Relaxed crystal structures

AgBiI4 (Imma), relaxed in r2SCAN:
{"group": "Imma", "cell": {"a": 8.692, "b": 8.824, "c": 12.619}, "sites": [["Ag", "4c", 0.25, 0.25, 0.25], ["Bi", "4a", 0, 0, 0], ["I", "8h", 0, 0.0141, 0.2438], ["I", "8i", 0.2462, 0.25, 0.5087]]}
